Relaxed structures from a DFT study of one Cu atom on free-standing monolayer 1H-WS2 with two neighbouring empty S columns

They can include metastable forms and reference structures, such as a clean host or a free molecule. Learned potentials proposed many of the starting structures, and made any amorphous part.

A slab (CuS50W27, net moment 1 μB), relaxed in r2SCAN+rVV10:
78
Lattice="14.2655 8.2362 0 -14.2655 8.2362 0 0 0 17" pbc="T T F"
S 2.183 1.27 6.82
S -2.33 4.037 6.803
S 0.746 4.003 6.813
S -5.541 4.11 6.802
S 3.931 4.078 6.806
S 7.136 4.123 6.799
S -0.793 6.841 6.804
S 2.369 6.834 6.802
S -10.458 6.901 6.818
S -7.178 6.87 6.801
S -3.964 6.85 6.799
S 5.559 6.864 6.801
S 8.791 6.888 6.805
S -8.778 9.604 6.805
S -5.557 9.612 6.799
S -2.365 9.624 6.794
S 0.794 9.615 6.796
S 3.954 9.626 6.798
S 7.166 9.616 6.801
S 10.44 9.613 6.798
S -3.925 12.382 6.795
S -0.734 12.442 6.786
S 2.302 12.447 6.8
S 5.515 12.373 6.804
S -2.183 15.178 6.754
W -2.318 13.325 8.348
W 0.751 13.459 8.347
W -0.628 15.889 8.328
W -2.218 2.22 8.36
W 0.628 2.201 8.392
W 3.885 2.248 8.367
W -7.149 5.036 8.358
W -3.948 5.009 8.358
W -0.786 4.992 8.37
W 2.353 4.99 8.365
W 5.538 5.022 8.357
W -12.109 7.715 8.376
W -8.786 7.784 8.362
W -5.565 7.773 8.355
W -2.377 7.78 8.357
W 0.791 7.773 8.358
W 3.959 7.779 8.356
W 7.169 7.783 8.356
W 10.431 7.802 8.354
W -7.157 10.523 8.355
W -3.952 10.541 8.353
W 5.55 10.533 8.356
W 8.771 10.517 8.358
W -0.775 10.557 8.351
W 2.356 10.558 8.354
W -5.517 13.283 8.352
W 3.9 13.306 8.359
S 2.224 1.286 9.941
S -2.346 4.042 9.915
S 0.76 4.032 9.935
S -5.544 4.111 9.912
S 3.941 4.086 9.916
S 7.14 4.125 9.909
S 2.373 6.843 9.916
S -10.445 6.889 9.918
S -7.173 6.869 9.915
S -3.966 6.853 9.913
S -0.795 6.853 9.919
S 5.56 6.865 9.91
S 8.793 6.885 9.903
S -8.766 9.607 9.915
S -5.554 9.615 9.908
S -2.364 9.629 9.912
S 0.793 9.621 9.912
S 3.952 9.627 9.911
S 7.163 9.614 9.912
S 10.434 9.605 9.917
S -3.922 12.384 9.907
S -0.735 12.442 9.909
S 2.295 12.445 9.907
S 5.516 12.37 9.911
S -2.163 15.174 9.942
Cu -0.83 1.102 10.246

A slab (CuS50W27, net moment 1 μB), relaxed in r2SCAN+rVV10:
78
Lattice="14.2655 8.2362 0 -14.2655 8.2362 0 0 0 17" pbc="T T F"
S 2.194 1.279 6.818
S -2.333 4.028 6.799
S 0.75 3.988 6.816
S -5.539 4.139 6.794
S 3.931 4.092 6.803
S 7.141 4.141 6.797
S -0.79 6.849 6.802
S 2.363 6.844 6.799
S -10.424 6.904 6.812
S -7.16 6.893 6.8
S -3.951 6.87 6.797
S 5.549 6.877 6.797
S 8.763 6.906 6.793
S 12.056 7.015 6.754
S -8.766 9.625 6.804
S -5.539 9.641 6.8
S 0.791 9.642 6.8
S 3.953 9.638 6.797
S 7.155 9.635 6.793
S 10.411 9.638 6.785
S -2.353 9.657 6.799
S -3.902 12.428 6.804
S 5.53 12.388 6.803
S -0.718 12.494 6.796
S 2.334 12.459 6.802
W -2.231 2.179 8.346
W 10.383 7.826 8.347
W 13.45 8.005 8.329
W 8.757 10.546 8.35
W 0.63 2.151 8.375
W 3.892 2.264 8.365
W -3.941 5.02 8.352
W -0.79 4.983 8.358
W 2.35 4.994 8.36
W 5.537 5.036 8.353
W -7.136 5.058 8.357
W 8.747 5.076 8.351
W -12.043 7.704 8.391
W -8.765 7.802 8.363
W -5.547 7.798 8.354
W -2.367 7.799 8.354
W 0.789 7.786 8.356
W 3.952 7.79 8.353
W 7.155 7.802 8.351
W -7.145 10.544 8.355
W 5.551 10.547 8.355
W -3.939 10.576 8.354
W -0.77 10.596 8.356
W 2.366 10.572 8.356
W 3.932 13.319 8.369
W -2.291 13.391 8.353
W 0.815 13.463 8.358
S 2.228 1.307 9.939
S -2.338 4.024 9.905
S 0.746 4.005 9.916
S -5.535 4.135 9.911
S 3.939 4.1 9.913
S 7.144 4.144 9.908
S 2.365 6.849 9.913
S -10.392 6.902 9.934
S -7.151 6.892 9.914
S -3.95 6.867 9.91
S -0.792 6.851 9.909
S 5.552 6.878 9.906
S 8.766 6.907 9.906
S 12.061 7.034 9.942
S -8.754 9.629 9.914
S -5.538 9.642 9.908
S 0.791 9.638 9.911
S 3.954 9.634 9.912
S 7.159 9.633 9.91
S 10.41 9.638 9.908
S -2.356 9.655 9.911
S -3.904 12.431 9.902
S 2.33 12.442 9.914
S 5.54 12.381 9.918
S -0.728 12.491 9.916
Cu 0.542 15.219 10.246

A slab (CuS50W27, net moment 1 μB), relaxed in r2SCAN+rVV10:
78
Lattice="14.2655 8.2362 0 -14.2655 8.2362 0 0 0 17" pbc="T T F"
S 0.726 4.036 6.822
S 3.959 4.106 6.827
S -8.733 9.637 6.82
S 2.191 1.298 6.865
S -2.33 4.069 6.885
S -5.523 4.152 6.88
S 7.174 4.163 6.867
S -10.406 6.875 6.885
S -7.126 6.895 6.869
S -3.925 6.889 6.881
S -0.774 6.871 6.896
S 2.38 6.857 6.883
S 5.572 6.891 6.873
S 8.808 6.923 6.884
S 12.169 7.033 6.944
S 7.172 9.65 6.882
S -5.506 9.661 6.874
S -2.327 9.672 6.904
S 0.817 9.657 6.914
S 3.969 9.653 6.903
S 10.446 9.66 6.872
S 5.534 12.398 6.909
S -3.855 12.452 6.912
S -0.692 12.502 6.959
S 2.351 12.473 6.958
W 0.563 2.217 8.346
W -2.21 2.251 8.438
W 3.91 2.262 8.35
W -3.931 5.045 8.441
W -0.774 5 8.444
W 2.362 4.966 8.403
W 5.553 5.04 8.414
W -7.117 5.07 8.442
W 8.772 5.09 8.437
W -8.746 7.82 8.407
W -5.526 7.817 8.428
W 3.976 7.788 8.439
W 7.178 7.812 8.431
W 10.42 7.861 8.444
W -7.13 10.556 8.411
W -3.921 10.589 8.45
W 8.779 10.561 8.436
W -11.933 7.785 8.472
W -2.349 7.809 8.452
W 0.81 7.789 8.452
W -0.75 10.592 8.48
W 2.393 10.575 8.48
W 5.574 10.555 8.456
W 3.959 13.331 8.497
W -2.27 13.391 8.502
W 13.541 8.025 8.567
W 0.832 13.424 8.563
S 3.931 4.054 9.946
S -8.773 9.639 9.943
S 0.793 3.926 9.974
S -5.521 4.149 9.998
S -2.325 4.06 10.002
S 7.153 4.15 9.973
S 2.39 6.814 9.981
S -7.136 6.921 9.978
S -3.944 6.887 10
S -0.768 6.854 10.007
S 5.574 6.869 9.982
S 8.786 6.925 9.987
S -10.313 6.978 10.026
S 0.817 9.625 10.026
S 3.988 9.62 10.014
S 7.187 9.636 9.998
S -5.539 9.657 9.983
S -2.351 9.653 10.017
S 10.427 9.67 9.997
S -3.911 12.432 10.013
S 5.578 12.391 10.023
S 11.995 7.049 10.078
S -0.736 12.43 10.074
S 2.384 12.411 10.074
S 0.794 15.29 10.123
Cu 2.188 1.482 10.18

A slab (CuS50W27, net moment 1 μB), relaxed in r2SCAN+rVV10:
78
Lattice="14.2655 8.2362 0 -14.2655 8.2362 0 0 0 17" pbc="T T F"
S -2.33 4.186 6.83
S 4 4.18 6.79
S 7.212 4.175 6.825
S -3.942 6.909 6.847
S 5.63 6.915 6.837
S 8.852 6.931 6.849
S -8.682 9.617 6.788
S -5.488 9.644 6.827
S -2.311 9.628 6.842
S 7.209 9.66 6.848
S -3.86 12.394 6.835
S -0.682 12.385 6.837
S -2.161 15.155 6.822
S 0.801 0.552 6.871
S 0.789 3.953 6.915
S -5.525 4.16 6.861
S 2.416 6.841 6.862
S -7.166 6.908 6.867
S -0.745 6.87 6.859
S -10.481 6.956 6.885
S 0.854 9.604 6.863
S 4.012 9.626 6.855
S 10.477 9.67 6.862
S 2.384 12.399 6.859
S 5.538 12.403 6.874
W 4.158 2.421 8.372
W -2.249 2.477 8.433
W 2.441 4.998 8.415
W -7.126 5.071 8.419
W -3.952 5.095 8.418
W -0.762 5.053 8.437
W 5.613 5.077 8.378
W -8.771 7.848 8.415
W -5.534 7.828 8.402
W -2.339 7.806 8.414
W 0.839 7.774 8.422
W 4.02 7.786 8.409
W 7.228 7.827 8.399
W 10.48 7.83 8.401
W -0.728 10.532 8.416
W 2.425 10.532 8.426
W 5.596 10.548 8.417
W -7.078 10.559 8.371
W -3.897 10.556 8.395
W 8.798 10.563 8.414
W -5.451 13.315 8.383
W -2.252 13.297 8.403
W 0.835 13.292 8.437
W 3.93 13.317 8.442
W -0.454 15.68 8.423
W 0.191 2.226 8.491
W -12.166 7.488 8.481
Cu -11.797 9.656 9.796
S 7.21 4.165 9.936
S 8.847 6.916 9.938
S -3.877 12.392 9.949
S 0.803 4.014 9.995
S 4.02 4.131 9.989
S -5.525 4.157 9.974
S -2.348 4.194 10.027
S 2.432 6.842 9.969
S -10.408 6.932 10.024
S -7.152 6.921 9.957
S -3.953 6.921 9.975
S -0.754 6.889 9.99
S 5.636 6.89 9.956
S -2.331 9.636 9.974
S 0.847 9.604 9.981
S 4.02 9.613 9.98
S 7.212 9.643 9.972
S -8.679 9.672 9.968
S -5.507 9.662 9.952
S 10.465 9.653 9.97
S -0.706 12.38 10.001
S 2.385 12.382 10.014
S 5.556 12.388 9.978
S -2.201 15.136 9.98
S 0.511 0.477 10.212

A slab (CuS50W27, net moment 1 μB), relaxed in r2SCAN+rVV10:
78
Lattice="14.2655 8.2362 0 -14.2655 8.2362 0 0 0 17" pbc="T T F"
S 2.325 1.352 6.815
S 3.966 4.119 6.91
S -10.332 6.863 6.922
S -8.663 9.626 6.878
Cu 0.601 15.448 6.916
S 0.738 3.944 6.999
S -2.33 4.045 7.008
S -5.528 4.145 6.992
S 7.176 4.149 6.954
S -0.761 6.801 7.05
S 2.359 6.826 7.015
S -7.086 6.874 6.959
S -3.902 6.862 7.004
S 5.539 6.886 6.978
S 8.739 6.898 6.965
S 12.05 7.013 6.963
S -5.472 9.638 6.973
S -2.309 9.633 7.03
S 3.937 9.635 7.025
S 7.119 9.643 6.988
S 10.332 9.647 6.961
S -3.861 12.427 7.01
S 2.342 12.447 7.04
S 5.524 12.386 7.015
S -0.708 12.467 7.041
S 0.807 9.627 7.05
W -10.287 10.472 8.386
W 0.754 1.973 8.475
W -2.357 2.182 8.547
W 2.369 4.924 8.524
W 5.554 5.023 8.506
W -7.121 5.064 8.544
W 8.756 5.073 8.529
W -8.714 7.806 8.474
W -5.507 7.8 8.537
W 7.137 7.798 8.536
W 10.329 7.826 8.526
W -11.81 7.939 8.49
W -7.103 10.542 8.497
W 8.716 10.55 8.546
W -0.766 4.912 8.59
W -3.931 5.021 8.563
W -2.337 7.772 8.586
W 0.809 7.755 8.595
W 3.953 7.767 8.562
W 13.287 8.202 8.629
W 5.539 10.549 8.57
W -3.908 10.57 8.558
W -0.755 10.583 8.603
W 2.38 10.574 8.604
W -2.275 13.395 8.575
W 0.827 13.401 8.593
W 3.94 13.352 8.574
S 3.958 3.999 10.025
S -8.755 9.626 10.017
S 0.841 3.796 10.07
S -2.341 4.005 10.132
S -5.542 4.141 10.111
S 7.153 4.129 10.066
S -0.762 6.791 10.14
S 2.389 6.77 10.112
S 5.554 6.842 10.093
S -7.134 6.915 10.074
S -3.942 6.864 10.124
S 8.736 6.895 10.089
S -10.322 7.025 10.098
S -5.529 9.644 10.087
S -2.348 9.637 10.138
S 3.964 9.612 10.135
S 7.137 9.623 10.113
S 10.328 9.628 10.112
S -3.902 12.431 10.101
S 5.546 12.408 10.117
S 11.939 7.043 10.178
S -13.464 8.339 10.185
S 0.81 9.619 10.154
S -0.721 12.482 10.153
S 2.37 12.466 10.153

A slab (CuS50W27, net moment 1 μB), relaxed in r2SCAN+rVV10:
78
Lattice="14.2655 8.2362 0 -14.2655 8.2362 0 0 0 17" pbc="T T F"
S -5.558 4.088 6.342
S -7.197 6.849 6.348
S -3.981 6.824 6.346
S 8.758 6.863 6.345
S -2.383 9.613 6.346
S 0.766 9.598 6.348
S 3.927 9.599 6.348
S 7.147 9.593 6.343
S 10.429 9.585 6.337
S 5.5 12.343 6.345
S -3.937 12.371 6.345
S -0.746 12.452 6.34
S -2.208 15.181 6.298
S -2.347 3.98 6.361
S 0.724 3.966 6.381
S 3.915 4.054 6.386
S -0.819 6.814 6.354
S 2.342 6.801 6.361
S 5.535 6.841 6.354
S -10.473 6.868 6.363
S -12.102 9.472 6.377
S -8.81 9.588 6.368
S -5.579 9.595 6.353
S -7.146 12.337 6.353
S 2.274 12.433 6.356
W -2.203 2.123 7.902
W 0.581 2.116 7.922
W -7.166 5.01 7.9
W -3.967 4.974 7.901
W -0.821 4.965 7.917
W 2.328 4.966 7.927
W 5.54 5.012 7.916
W -12.127 7.661 7.926
W -5.582 7.75 7.904
W 0.763 7.75 7.911
W -8.805 7.759 7.912
W -2.398 7.761 7.905
W 3.932 7.755 7.911
W 7.148 7.764 7.902
W 10.391 7.776 7.896
W -10.406 10.452 7.934
W -7.179 10.501 7.913
W -3.971 10.528 7.902
W 2.332 10.539 7.903
W 5.532 10.507 7.9
W 8.758 10.496 7.897
W -0.794 10.555 7.902
W -5.533 13.266 7.903
W -2.33 13.326 7.897
W 3.892 13.275 7.905
W 0.743 13.48 7.902
W -0.756 16.005 7.894
S -2.366 3.974 9.449
S 2.274 12.431 9.449
S 0.699 3.963 9.489
S -5.56 4.085 9.455
S 3.944 4.083 9.488
S -7.188 6.841 9.461
S -3.982 6.822 9.46
S -0.826 6.829 9.466
S 2.34 6.823 9.474
S -10.455 6.85 9.462
S 5.545 6.858 9.462
S 8.765 6.867 9.453
S -12.148 9.435 9.513
S -8.788 9.573 9.476
S -5.569 9.591 9.459
S -2.383 9.618 9.459
S 0.765 9.607 9.461
S 3.93 9.608 9.46
S 7.151 9.597 9.455
S 10.425 9.58 9.458
S -7.127 12.34 9.465
S 5.505 12.34 9.457
S -3.932 12.374 9.455
S -0.749 12.455 9.46
S -2.205 15.185 9.491
Cu 2.411 3.058 10.702
